Relaxed structures from a DFT study of a Si dangling bond (backed by two Ge and one Si) near the interface of HfO2/SiO2 on Si0.75Ge0.25(001) strained to Si

They can include metastable forms and reference structures, such as a clean host or a free molecule. Learned potentials proposed many of the starting structures, and made any amorphous part.

A reaction's end (Ge22H7Hf33NO130Si100), relaxed in r2SCAN:
293
Lattice="10.8885 0 0 0 10.8885 0 1.0626 -0.3853 38.1647" pbc="T T T"
O 2.929 2.638 0.083
O 8.357 8.095 0.142
Si 4.055 3.818 0.217
Si 9.483 9.274 0.198
Si 1.639 1.665 0.303
Si 2.025 7.126 0.281
Si 4.128 9.419 0.31
Si 7.238 6.949 0.392
Si 7.459 1.757 0.495
Si 9.089 3.521 0.483
Si 0.256 8.156 1.506
Ge 2.849 0.03 1.591
Si 8.499 0.029 1.64
Si 5.672 2.766 1.635
Si 3.054 5.495 1.591
Ge 5.617 8.15 1.625
Ge 0.089 2.722 1.693
Ge 8.302 5.35 1.784
Si 4.292 1.376 2.967
Ge 1.542 4.204 2.962
Si 9.816 6.788 2.963
Si 1.521 9.512 2.997
Ge 7.02 9.591 2.982
Si 9.759 1.303 3.146
Si 4.326 6.782 3.085
Si 6.898 4.074 3.17
Si 5.613 0.028 4.382
Ge 2.916 2.744 4.356
Si 8.347 2.703 4.435
Si 0.203 5.494 4.427
Si 2.916 8.178 4.37
Ge 8.408 8.15 4.357
Si 0.249 -0.032 4.463
Si 5.63 5.47 4.523
Si 1.581 1.37 5.804
Si 6.979 1.352 5.76
Si 4.243 4.102 5.794
Si 9.734 4.09 5.781
Si 1.569 6.835 5.755
Si 7.035 6.823 5.825
Si 4.283 9.534 5.771
Si 9.741 9.522 5.775
Ge 8.355 -0.007 7.148
Ge 5.607 2.709 7.141
Si 2.96 0.035 7.162
Si 0.204 2.728 7.166
Ge 2.9 5.474 7.177
Si 8.404 5.465 7.171
Ge 11.071 8.142 7.164
Si 5.655 8.187 7.172
Si 9.733 1.365 8.533
Ge 6.993 4.112 8.541
Ge 1.566 9.561 8.543
Si 4.288 1.363 8.585
Si 1.536 4.098 8.559
Si 4.313 6.814 8.553
Si 9.72 6.796 8.596
Si 7.004 9.528 8.57
Si 5.684 0.023 9.937
Si 11.034 -0.005 9.915
Si 2.944 2.784 9.906
Si 5.629 5.461 9.95
Si 8.357 8.175 9.948
Ge 8.351 2.694 9.954
Si 11.087 5.444 9.954
Ge 2.958 8.171 9.961
Si 1.549 1.388 11.139
Si 9.694 4.108 11.291
Si 1.556 6.801 11.331
Si 6.981 6.821 11.295
Si 4.367 9.557 11.295
Si 6.994 1.337 11.402
Si 4.304 4.106 11.363
Si 9.691 9.537 11.358
Ge 2.953 0.1 12.519
Ge 11.05 2.652 12.552
Si 2.97 5.527 12.709
Ge 8.327 5.466 12.705
Si 11.09 8.173 12.688
Si 8.33 -0.031 12.804
Si 5.654 2.724 12.771
Ge 5.676 8.183 12.755
Ge 1.557 4.065 13.892
Si 1.639 9.588 13.885
Si 4.281 1.324 14.088
Si 9.761 1.311 14.073
Si 9.738 6.841 14.087
Si 6.976 4.094 14.173
Si 4.229 6.903 14.194
Ge 7.028 9.515 14.357
Si 2.633 2.496 15.243
Si 10.913 5.203 15.243
Si 0.537 0.167 15.309
Si 8.704 2.959 15.333
Si 3.249 8.761 15.365
Si 5.047 10.409 15.411
Si 5.83 5.75 15.46
Si 8.247 7.825 15.636
O 1.56 1.368 15.748
O 9.811 4.092 15.805
O 7.056 6.742 15.891
H 0.795 5.812 16.347
O 3.057 3.298 16.587
O 8.17 2.183 16.669
O 11.179 10.236 16.714
H 5.288 -0.048 16.818
O 2.464 8.642 16.833
O 5.105 5.406 16.88
O 8.893 8.066 17.13
Si 1.265 9.356 17.692
O 6.47 3.547 18.044
Si 2.587 3.371 18.134
Si 7.852 2.709 18.169
O 1.062 3.966 18.242
O 10.027 5.899 18.166
Si 5.309 4.647 18.285
Si 9.779 7.488 18.373
O 11.211 8.241 18.388
O 9.221 3.458 18.658
O 2.679 1.891 18.751
O 3.822 4.211 18.801
Si 10.497 4.48 18.82
O 1.951 10.259 18.845
O 7.438 1.495 19.125
O 5.945 5.57 19.455
Si 2.058 0.75 19.696
O 8.993 7.731 19.797
O 11.445 1.273 20.054
O 6.658 10.066 20.144
Si 7.522 0.542 20.416
O 10.721 4.728 20.39
O 9.119 0.255 20.599
O 2.919 0.562 21.044
Si 6.382 5.184 20.971
Si 10.38 1.029 21.221
O 7.826 4.523 21.238
Si 9.188 7.987 21.393
Hf 5.991 8.797 21.478
O 5.277 4.152 21.598
O 6.38 6.657 21.673
O 10.362 8.948 21.743
O 7.065 1.21 21.806
O 3.244 5.75 21.826
Hf 9.709 4.46 22.001
O 4.141 8.223 22.044
O 10.021 2.414 22.064
O 9.312 6.576 22.243
O 7.85 8.571 22.221
O 2.845 3.134 22.33
O 1.541 7.69 22.31
Si 3.881 4.358 22.357
O 11.032 0.275 22.5
Si 3.005 7.178 22.533
O 5.383 10.274 22.737
Hf 3.138 1.028 22.958
O 11.285 4.812 23.312
Hf 0.682 9.225 23.287
Hf 7.574 6.634 23.501
O 2.572 9.945 23.451
Hf 6.57 0.848 23.697
O 4.896 1.957 23.743
O 1.578 1.809 23.897
O 3.832 4.595 24.014
O 6.463 5.004 23.98
Hf 10.424 1.534 24.124
O 8.852 4.86 24.115
O 8.398 1.98 24.166
O 3.338 7.201 24.208
O 5.872 7.612 24.205
Hf 1.837 3.823 24.341
Hf 4.429 9.189 24.287
O 11.454 7.816 24.819
Hf 10.421 6.022 24.906
O 10.617 10.593 24.891
O 8.726 7.448 24.953
Hf 5.032 5.916 25.148
O 6.208 10.147 25.051
O 3.702 0.336 25.204
Hf 7.495 3.602 25.18
O 10.987 3.072 25.422
O 1.372 5.473 25.637
O 6.573 1.667 25.707
Hf 4.533 2.195 25.882
O 2.708 3.003 26.062
O 5.578 4.005 26.088
Hf 2.147 7.313 26.174
O 3.703 8.771 26.188
O 6.699 6.257 26.483
O 3.753 6.022 26.671
O 8.585 9.768 26.689
O 9.776 5.982 26.78
Hf 6.798 -0.245 26.919
Hf 8.288 7.583 26.946
Hf 10.505 10.421 26.949
O 1.436 0.774 26.99
O 1.261 9.113 27.02
O 7.987 3.747 27.073
Hf 2.999 10.473 27.052
O 9.908 1.453 27.193
Hf 0.924 2.71 27.325
O 4.679 0.878 27.502
O 6.474 8.8 27.692
Hf 6.507 4.905 28.058
O 1.943 6.906 28.237
O 9.957 7.933 28.181
O 7.254 1.135 28.349
O 10.376 3.906 28.38
O 2.231 3.788 28.478
Hf 8.867 2.484 28.558
O 4.903 3.659 28.607
Hf 3.37 5.467 28.658
O 8.005 6.173 28.724
Hf 9.933 5.839 28.922
O 5.223 6.373 29.007
O 2.73 9.74 29.012
O 10.606 10.328 29.025
Hf 0.812 8.504 29.135
Hf 5.6 1.89 29.371
O 0.912 1.857 29.493
Hf 5.771 8.318 29.526
O 7.302 3.472 29.583
O 5.41 10.471 29.795
O 3.728 1.508 30.047
O 11.041 6.918 30.27
O 9.263 1.85 30.44
Hf 2.339 2.958 30.36
O 2.902 5.097 30.541
O 7.404 8.266 30.49
Hf 3.606 10.365 30.642
Hf 10.883 0.474 30.744
O 9.523 4.615 30.964
O 4.361 8.444 30.977
O 0.868 9.336 31.045
O 5.841 2.51 31.395
Hf 7.938 3.231 31.598
O 1.932 0.853 31.745
O 1.055 3.668 31.812
Si 7.683 8.394 32.076
O 3.485 3.366 32.237
Si 10.555 4.424 32.198
O 7.061 4.902 32.313
Hf 11.115 7.823 32.283
O 9.858 0.054 32.419
O 2.345 7.195 32.371
O 9.117 7.78 32.372
O 7.441 9.92 32.523
Hf 2.478 5.164 32.613
Si 4.821 2.591 32.667
O 7.769 1.668 32.789
O 11.22 5.776 32.787
O 6.417 7.576 32.802
O 3.215 9.827 32.779
O 4.258 1.101 33.024
Hf 4.011 7.941 33.036
Si 8.402 0.225 33.09
Si 2.749 0.453 33.116
O 4.653 5.926 33.072
Si 6.295 5.947 33.233
O 9.805 3.461 33.282
O 5.428 3.302 34.007
O 11.152 8.719 34.066
O 1.96 0.67 34.467
O 2.402 5.227 34.588
O 8.303 0.072 34.719
O 6.985 6.006 34.711
O 3.332 7.688 34.907
O 9.468 5.057 35.042
O 11.554 2.794 35.14
Si 9.987 3.478 35.069
O 9.152 7.588 35.408
O 3.485 2.487 35.474
O 8.706 2.553 35.462
Si 5.104 2.753 35.52
Si 8.391 6.159 35.513
Si 2.381 6.525 35.543
Si 10.69 8.171 35.499
Si 1.963 1.876 35.561
Si 7.792 1.239 35.712
O 6.17 1.518 35.657
O 11.726 6.967 35.856
O 5.43 3.752 36.779
O 10.796 9.224 36.77
O 1.9 1.158 37.026
N 10.341 3.948 37.032
H 11.229 4.448 37.001
O 2.837 6.01 37.019
H 9.65 4.687 37.129
O 7.977 5.912 37.086
O 8.083 0.735 37.219
H 2.277 4.098 37.265
H 5.844 9.643 37.288
H 1.926 3.606 37.7
O 4.064 7.961 37.98

A reaction's end (Ge22H7Hf33NO130Si100), relaxed in r2SCAN:
293
Lattice="10.8885 0 0 0 10.8885 0 1.0626 -0.3853 38.1647" pbc="T T T"
O 2.824 2.791 0.088
Si 4.05 3.87 0.23
O 8.311 8.105 0.161
Si 9.483 9.233 0.242
Si 1.576 1.767 0.326
Si 2.005 7.06 0.303
Si 4.064 9.398 0.289
Si 7.581 1.875 0.433
Si 7.198 6.954 0.428
Si 9.267 3.707 0.55
Ge 2.817 0.068 1.542
Si 0.248 8.116 1.534
Si 8.517 0.075 1.61
Si 5.708 2.773 1.584
Ge 5.58 8.181 1.633
Si 3.074 5.507 1.653
Ge 0.078 2.727 1.839
Ge 8.264 5.397 1.827
Si 4.309 1.381 2.925
Ge 1.572 4.21 3.025
Si 9.802 6.792 3.004
Si 1.521 9.523 2.982
Ge 7.024 9.627 2.955
Si 4.334 6.809 3.124
Si 9.751 1.267 3.204
Si 6.886 4.069 3.176
Si 5.614 0.041 4.371
Ge 2.956 2.738 4.368
Si 2.911 8.201 4.383
Ge 8.402 8.182 4.362
Si 8.339 2.703 4.451
Si 0.203 5.501 4.458
Si 5.636 5.472 4.539
Si 0.257 10.832 4.491
Si 1.595 1.369 5.806
Si 6.968 1.359 5.772
Si 4.255 4.107 5.815
Si 9.732 4.09 5.796
Si 7.041 6.836 5.83
Si 1.565 6.854 5.773
Si 9.739 9.521 5.803
Si 4.288 9.55 5.776
Si 2.966 0.042 7.174
Ge 8.352 0.004 7.159
Si 0.212 2.728 7.17
Ge 5.611 2.715 7.164
Ge 2.898 5.482 7.183
Si 8.408 5.475 7.18
Ge 11.067 8.143 7.19
Si 5.656 8.195 7.176
Si 9.736 1.371 8.541
Si 4.289 1.369 8.601
Si 1.537 4.103 8.566
Ge 6.999 4.121 8.553
Si 4.315 6.821 8.559
Si 9.72 6.795 8.616
Si 7.005 9.532 8.578
Ge 1.569 9.568 8.554
Si 5.687 0.026 9.947
Si 11.035 0 9.924
Si 2.944 2.791 9.916
Ge 8.358 2.702 9.963
Si 11.09 5.443 9.967
Si 5.63 5.468 9.957
Ge 2.96 8.175 9.969
Si 8.357 8.18 9.959
Si 1.549 1.394 11.148
Si 9.698 4.111 11.304
Si 1.558 6.804 11.339
Si 6.982 6.827 11.304
Si 4.369 9.561 11.303
Si 6.999 1.342 11.408
Si 4.306 4.112 11.37
Si 9.693 9.541 11.366
Ge 2.954 0.104 12.524
Ge 11.052 2.655 12.563
Si 2.972 5.53 12.716
Ge 8.329 5.472 12.711
Si 11.092 8.177 12.696
Si 8.333 -0.027 12.812
Si 5.657 2.728 12.775
Ge 5.677 8.188 12.763
Ge 1.559 4.069 13.901
Si 1.641 9.591 13.89
Si 4.284 1.327 14.092
Si 9.764 1.314 14.082
Si 9.74 6.845 14.094
Si 6.979 4.097 14.177
Si 4.231 6.907 14.199
Ge 7.029 9.52 14.364
Si 2.637 2.497 15.246
Si 10.914 5.207 15.249
Si 0.541 0.171 15.315
Si 8.707 2.963 15.337
Si 3.253 8.764 15.369
Si 5.049 10.413 15.418
Si 5.833 5.753 15.461
Si 8.247 7.828 15.639
O 1.565 1.37 15.759
O 9.813 4.095 15.817
O 7.057 6.745 15.903
H 0.795 5.817 16.354
O 3.065 3.298 16.591
O 8.169 2.186 16.674
O 11.181 10.238 16.721
H 5.287 -0.044 16.825
O 2.466 8.639 16.838
O 5.104 5.404 16.879
O 8.894 8.071 17.135
Si 1.268 9.353 17.693
Si 2.589 3.372 18.134
O 6.469 3.547 18.056
Si 7.852 2.711 18.172
O 1.063 3.965 18.242
O 10.025 5.9 18.169
Si 5.307 4.648 18.284
Si 9.78 7.489 18.372
O 11.213 8.24 18.394
O 9.221 3.458 18.666
O 2.68 1.894 18.756
O 3.821 4.214 18.807
Si 10.498 4.48 18.816
O 1.955 10.256 18.848
O 7.439 1.496 19.131
O 5.943 5.576 19.452
Si 2.059 0.748 19.692
O 8.996 7.731 19.8
O 11.445 1.269 20.055
O 6.656 10.066 20.147
Si 7.521 0.541 20.418
O 10.726 4.728 20.387
O 9.117 0.251 20.605
O 2.92 0.56 21.042
Si 6.382 5.185 20.964
Si 10.38 1.026 21.22
O 7.826 4.526 21.236
Si 9.191 7.986 21.393
Hf 5.99 8.794 21.477
O 5.278 4.151 21.591
O 6.379 6.656 21.67
O 7.064 1.206 21.81
O 3.243 5.75 21.821
O 10.361 8.949 21.75
Hf 9.71 4.456 21.99
O 4.138 8.223 22.038
O 10.022 2.411 22.063
O 9.318 6.574 22.245
O 7.85 8.567 22.22
O 2.847 3.131 22.323
Si 3.882 4.357 22.346
O 1.54 7.688 22.314
O 11.034 0.273 22.501
Si 3.005 7.177 22.529
O 5.38 10.271 22.74
Hf 3.144 1.024 22.95
O 11.287 4.806 23.304
Hf 0.687 9.227 23.288
Hf 7.575 6.631 23.493
O 2.578 9.946 23.453
Hf 6.571 0.839 23.699
O 4.897 1.95 23.748
O 1.585 1.804 23.893
O 3.832 4.592 24.005
O 6.462 5.002 23.969
Hf 10.429 1.529 24.121
O 8.853 4.857 24.11
O 8.402 1.971 24.165
O 3.34 7.199 24.205
O 5.871 7.611 24.195
Hf 1.84 3.819 24.33
Hf 4.429 9.186 24.289
O 11.458 7.823 24.824
Hf 10.426 6.027 24.887
O 8.728 7.45 24.942
O 10.631 10.592 24.898
Hf 5.03 5.915 25.135
O 6.212 10.137 25.055
O 3.708 0.328 25.221
Hf 7.496 3.598 25.162
O 10.994 3.064 25.416
O 1.375 5.472 25.623
O 6.574 1.661 25.708
Hf 4.536 2.189 25.884
O 2.711 3.003 26.057
O 5.583 4.005 26.079
Hf 2.148 7.307 26.173
O 3.708 8.761 26.193
O 6.696 6.263 26.466
O 3.754 6.013 26.664
O 8.595 9.765 26.682
O 9.79 5.992 26.761
Hf 6.808 -0.256 26.921
Hf 8.293 7.579 26.935
O 1.45 0.764 27.009
O 1.274 9.109 27.034
Hf 10.514 10.409 26.954
O 7.995 3.747 27.052
Hf 3.012 10.462 27.066
O 9.921 1.444 27.19
Hf 0.933 2.704 27.311
O 4.689 0.874 27.512
O 6.494 8.795 27.708
Hf 6.504 4.904 28.03
O 1.934 6.888 28.234
O 9.967 7.941 28.178
O 7.264 1.127 28.348
O 10.389 3.905 28.35
Hf 8.874 2.49 28.531
O 2.235 3.773 28.48
O 4.899 3.646 28.584
Hf 3.368 5.456 28.647
O 8.017 6.163 28.686
Hf 9.95 5.848 28.901
O 5.219 6.363 28.993
O 2.754 9.711 29.033
O 10.609 10.33 29.04
Hf 0.821 8.506 29.145
Hf 5.596 1.881 29.352
O 0.917 1.848 29.509
O 7.291 3.467 29.547
Hf 5.766 8.295 29.535
O 5.419 10.455 29.803
O 3.733 1.489 30.05
O 11.058 6.928 30.276
O 9.271 1.881 30.429
Hf 2.353 2.944 30.356
O 2.924 5.088 30.54
O 7.377 8.144 30.518
Hf 3.626 10.345 30.667
Hf 10.886 0.483 30.756
O 9.519 4.681 30.853
O 4.397 8.436 31.027
O 0.881 9.353 31.06
O 5.825 2.547 31.377
Hf 7.912 3.248 31.541
O 1.944 0.848 31.765
O 1.031 3.687 31.773
Si 10.552 4.5 32.072
Si 7.693 8.385 32.083
O 3.463 3.35 32.248
O 7.081 4.937 32.24
Hf 11.145 7.854 32.307
O 2.371 7.195 32.41
O 9.154 7.838 32.379
O 7.437 9.942 32.402
O 9.848 0.105 32.453
Hf 2.484 5.164 32.605
O 7.75 1.696 32.749
Si 4.821 2.603 32.666
O 11.21 5.791 32.777
O 3.229 9.822 32.828
O 6.481 7.588 32.915
O 4.288 1.099 33.016
Si 8.35 0.239 33.051
Si 2.775 0.46 33.134
O 9.708 3.565 33.14
O 4.709 5.929 33.08
Hf 4.041 7.929 33.098
Si 6.354 5.933 33.247
O 5.426 3.324 34.001
O 11.19 8.682 34.114
O 1.995 0.725 34.481
O 2.456 5.166 34.57
O 8.13 0.044 34.665
O 7.13 5.844 34.682
Si 9.96 3.398 34.802
O 11.498 2.834 35.03
O 3.397 7.598 34.963
H 10.575 0.359 35.184
O 9.594 4.886 35.327
O 8.76 2.486 35.351
O 9.242 7.436 35.418
Si 1.931 1.954 35.548
O 3.457 2.566 35.471
Si 5.082 2.815 35.531
Si 10.753 8.077 35.536
Si 8.458 6.03 35.607
Si 2.447 6.419 35.586
Si 7.763 1.237 35.689
O 6.154 1.581 35.686
H 10.556 0.347 35.922
O 11.799 6.882 35.862
O 5.415 3.809 36.784
O 10.853 9.111 36.81
O 1.825 1.32 37.04
H 10.917 4.93 36.998
O 2.86 5.86 37.063
O 7.911 5.911 37.133
O 8.143 0.795 37.187
H 5.784 9.584 37.248
H 1.35 4.094 37.515
N 11.231 4.103 37.479
O 4.01 7.916 37.974

A reaction's end (Ge22H7Hf33NO130Si100), relaxed in r2SCAN:
293
Lattice="10.8885 0 0 0 10.8885 0 1.0626 -0.3853 38.1647" pbc="T T T"
O 2.762 2.808 0.079
O 8.335 8.083 0.124
Si 4.022 3.846 0.238
Si 9.454 9.268 0.218
Si 1.56 1.736 0.335
Si 2.073 7.135 0.29
Si 4.112 9.469 0.332
Si 9.175 3.598 0.392
H 10.754 5.699 0.432
Si 7.179 6.976 0.41
Si 7.477 1.819 0.55
Si 0.243 8.148 1.502
Si 8.448 0.02 1.648
Ge 2.805 0.078 1.577
Si 5.611 2.724 1.628
Si 3.058 5.514 1.638
Ge 8.222 5.341 1.725
Ge 5.58 8.183 1.651
Ge 10.89 2.701 1.763
Si 9.761 6.767 2.943
Si 4.242 1.379 2.989
Ge 1.513 4.19 2.973
Si 1.504 9.52 2.987
Ge 7 9.589 3.01
Si 6.861 4.05 3.138
Si 4.319 6.8 3.121
Si 9.714 1.255 3.181
Si 5.58 0.028 4.392
Ge 2.883 2.745 4.381
Si 8.311 2.693 4.429
Si 0.165 5.493 4.418
Ge 8.384 8.136 4.367
Si 2.891 8.189 4.381
Si 5.628 5.456 4.522
Si 0.227 10.833 4.481
Si 1.533 6.836 5.75
Si 1.55 1.362 5.818
Si 6.946 1.355 5.767
Si 4.226 4.103 5.798
Si 9.703 4.082 5.776
Si 7.018 6.81 5.837
Si 4.258 9.536 5.785
Si 9.718 9.504 5.788
Ge 8.329 -0.01 7.146
Si 2.936 0.035 7.174
Ge 5.581 2.708 7.152
Si 11.061 2.725 7.169
Ge 2.874 5.477 7.17
Si 8.386 5.454 7.18
Ge 11.047 8.132 7.178
Si 5.634 8.181 7.175
Si 9.706 1.36 8.536
Ge 6.972 4.107 8.55
Ge 1.544 9.555 8.55
Si 4.266 1.361 8.595
Si 1.514 4.095 8.555
Si 4.288 6.811 8.554
Si 9.699 6.785 8.606
Si 6.984 9.523 8.571
Si 5.665 0.018 9.941
Si 11.011 -0.008 9.917
Si 2.921 2.784 9.908
Ge 8.33 2.688 9.96
Si 11.07 5.437 9.96
Si 5.606 5.458 9.951
Ge 2.938 8.168 9.965
Si 8.337 8.172 9.951
Si 1.528 1.385 11.14
Si 9.677 4.101 11.294
Si 1.538 6.797 11.335
Si 6.96 6.818 11.296
Si 4.349 9.553 11.298
Si 6.976 1.331 11.407
Si 4.285 4.103 11.365
Si 9.671 9.533 11.36
Ge 2.934 0.097 12.517
Ge 11.033 2.648 12.554
Si 2.954 5.523 12.712
Ge 8.309 5.464 12.702
Si 11.073 8.172 12.69
Si 8.313 -0.035 12.808
Si 5.636 2.721 12.771
Ge 5.659 8.18 12.758
Ge 1.541 4.06 13.893
Si 1.623 9.586 13.887
Si 4.264 1.319 14.085
Si 9.747 1.307 14.076
Si 9.721 6.838 14.085
Si 6.961 4.09 14.171
Si 4.215 6.899 14.196
Ge 7.012 9.512 14.36
Si 2.62 2.492 15.24
Si 10.898 5.201 15.24
Si 0.525 0.167 15.313
Si 8.691 2.958 15.329
Si 3.237 8.757 15.362
Si 5.031 10.406 15.411
Si 5.819 5.747 15.457
Si 8.233 7.821 15.635
O 1.547 1.368 15.757
O 9.796 4.092 15.81
O 7.044 6.738 15.899
H 0.779 5.812 16.345
O 3.057 3.295 16.583
O 8.159 2.183 16.668
O 11.169 10.236 16.721
H 5.267 -0.05 16.819
O 2.454 8.636 16.834
O 5.097 5.398 16.88
O 8.883 8.061 17.131
Si 1.257 9.351 17.69
Si 2.587 3.367 18.128
O 6.468 3.546 18.061
Si 7.85 2.708 18.167
O 1.061 3.961 18.238
O 10.02 5.895 18.168
Si 5.303 4.645 18.285
Si 9.772 7.484 18.368
O 11.204 8.237 18.391
O 2.679 1.887 18.745
O 9.22 3.451 18.662
O 3.818 4.206 18.804
Si 10.496 4.475 18.812
O 1.947 10.251 18.847
O 7.441 1.49 19.124
O 5.938 5.574 19.453
Si 2.059 0.745 19.686
O 8.992 7.726 19.799
O 0.56 1.273 20.052
O 6.665 10.062 20.143
Si 7.528 0.539 20.412
O 10.726 4.723 20.383
O 9.123 0.249 20.602
O 2.922 0.559 21.036
Si 6.386 5.182 20.963
Si 10.385 1.026 21.217
O 7.831 4.525 21.233
Si 9.195 7.983 21.39
Hf 5.999 8.79 21.472
O 5.286 4.147 21.595
O 6.385 6.653 21.671
O 10.367 8.944 21.745
O 7.071 1.207 21.803
O 3.253 5.747 21.823
Hf 9.715 4.455 21.989
O 4.148 8.221 22.045
O 10.028 2.409 22.063
O 9.323 6.572 22.243
O 7.856 8.565 22.22
O 2.853 3.131 22.324
Si 3.89 4.354 22.35
O 1.549 7.686 22.311
O 11.04 0.272 22.497
Si 3.013 7.174 22.53
O 5.391 10.27 22.733
Hf 3.148 1.023 22.944
O 11.293 4.805 23.304
Hf 0.693 9.225 23.284
O 2.584 9.945 23.449
Hf 7.582 6.628 23.494
Hf 6.579 0.842 23.69
O 4.904 1.95 23.739
O 1.591 1.803 23.892
O 3.842 4.588 24.008
O 6.47 4.998 23.976
Hf 10.436 1.53 24.119
O 8.86 4.856 24.111
O 8.409 1.972 24.164
O 3.347 7.195 24.206
O 5.88 7.606 24.2
Hf 1.846 3.818 24.33
Hf 4.439 9.184 24.282
O 11.465 7.819 24.819
Hf 10.433 6.024 24.89
O 8.735 7.446 24.943
O 10.638 10.592 24.892
O 6.222 10.139 25.047
Hf 5.039 5.913 25.141
O 3.718 0.328 25.211
Hf 7.505 3.598 25.168
O 11.002 3.066 25.416
O 1.383 5.471 25.624
O 6.582 1.662 25.702
Hf 4.543 2.192 25.874
O 2.718 3.003 26.058
O 5.59 4.002 26.087
Hf 2.158 7.307 26.169
O 3.717 8.763 26.186
O 6.706 6.262 26.475
O 3.763 6.014 26.668
O 8.607 9.763 26.678
O 9.795 5.989 26.765
Hf 6.823 -0.25 26.909
Hf 8.305 7.578 26.936
Hf 10.525 10.413 26.947
O 1.457 0.768 27.003
O 1.282 9.111 27.024
O 8.001 3.748 27.06
Hf 3.022 10.467 27.054
O 9.928 1.446 27.186
Hf 0.944 2.708 27.315
O 4.692 0.884 27.505
O 6.501 8.804 27.7
Hf 6.515 4.908 28.044
O 1.947 6.894 28.231
O 9.977 7.937 28.178
O 7.271 1.128 28.342
O 10.394 3.908 28.356
Hf 8.883 2.488 28.53
O 2.245 3.784 28.48
O 4.91 3.664 28.608
Hf 3.384 5.463 28.654
O 8.026 6.165 28.702
Hf 9.959 5.848 28.909
O 5.233 6.38 29.001
O 2.768 9.717 29.017
O 10.621 10.328 29.03
Hf 0.835 8.505 29.134
Hf 5.606 1.879 29.356
O 0.927 1.859 29.501
Hf 5.788 8.315 29.53
O 7.303 3.459 29.557
O 5.424 10.476 29.802
O 3.736 1.503 30.047
O 11.072 6.93 30.274
O 9.284 1.874 30.427
Hf 2.357 2.959 30.36
O 2.914 5.101 30.543
O 7.404 8.199 30.515
Hf 10.899 0.482 30.742
Hf 3.621 10.361 30.654
O 9.543 4.664 30.888
O 4.413 8.457 31.012
O 0.915 9.355 31.043
O 5.848 2.502 31.392
Hf 7.934 3.228 31.548
O 1.948 0.857 31.748
O 1.054 3.683 31.811
Si 10.576 4.503 32.111
Si 7.723 8.392 32.086
O 3.499 3.369 32.237
O 7.071 4.915 32.21
Hf 11.174 7.862 32.298
O 9.883 0.083 32.439
O 2.405 7.201 32.398
O 9.181 7.83 32.366
O 7.466 9.934 32.468
Hf 2.514 5.176 32.618
Si 4.834 2.592 32.672
O 7.801 1.682 32.763
O 11.242 5.807 32.785
O 3.224 9.827 32.81
O 6.504 7.574 32.891
O 4.264 1.106 33.036
Si 8.407 0.23 33.083
Si 2.755 0.458 33.127
O 4.732 5.931 33.093
Hf 4.083 7.946 33.062
O 9.744 3.601 33.21
Si 6.382 5.921 33.231
O 5.439 3.302 34.011
O 11.216 8.705 34.097
O 1.926 0.729 34.45
O 2.465 5.235 34.586
O 7.212 5.818 34.633
O 8.25 0.045 34.706
Si 9.96 3.403 34.873
O 3.447 7.679 34.934
O 11.51 2.861 35.164
O 8.709 2.507 35.313
O 9.293 7.431 35.397
O 3.467 2.522 35.467
Si 5.1 2.765 35.533
O 9.657 4.885 35.462
Si 10.774 8.134 35.531
Si 1.944 1.915 35.563
Si 8.493 6.04 35.616
Si 2.507 6.511 35.574
Si 7.786 1.224 35.717
O 6.163 1.521 35.666
O 11.871 6.993 35.911
O 5.428 3.75 36.792
O 10.796 9.202 36.782
O 1.84 1.244 37.032
O 2.993 5.958 37.026
H 10.24 2.859 37.116
H 11.178 5.21 37.098
O 7.85 5.983 37.104
O 8.147 0.819 37.221
H 5.85 9.677 37.312
H 1.57 4.304 37.497
N 11.574 4.655 37.858
O 4.054 8.007 37.981
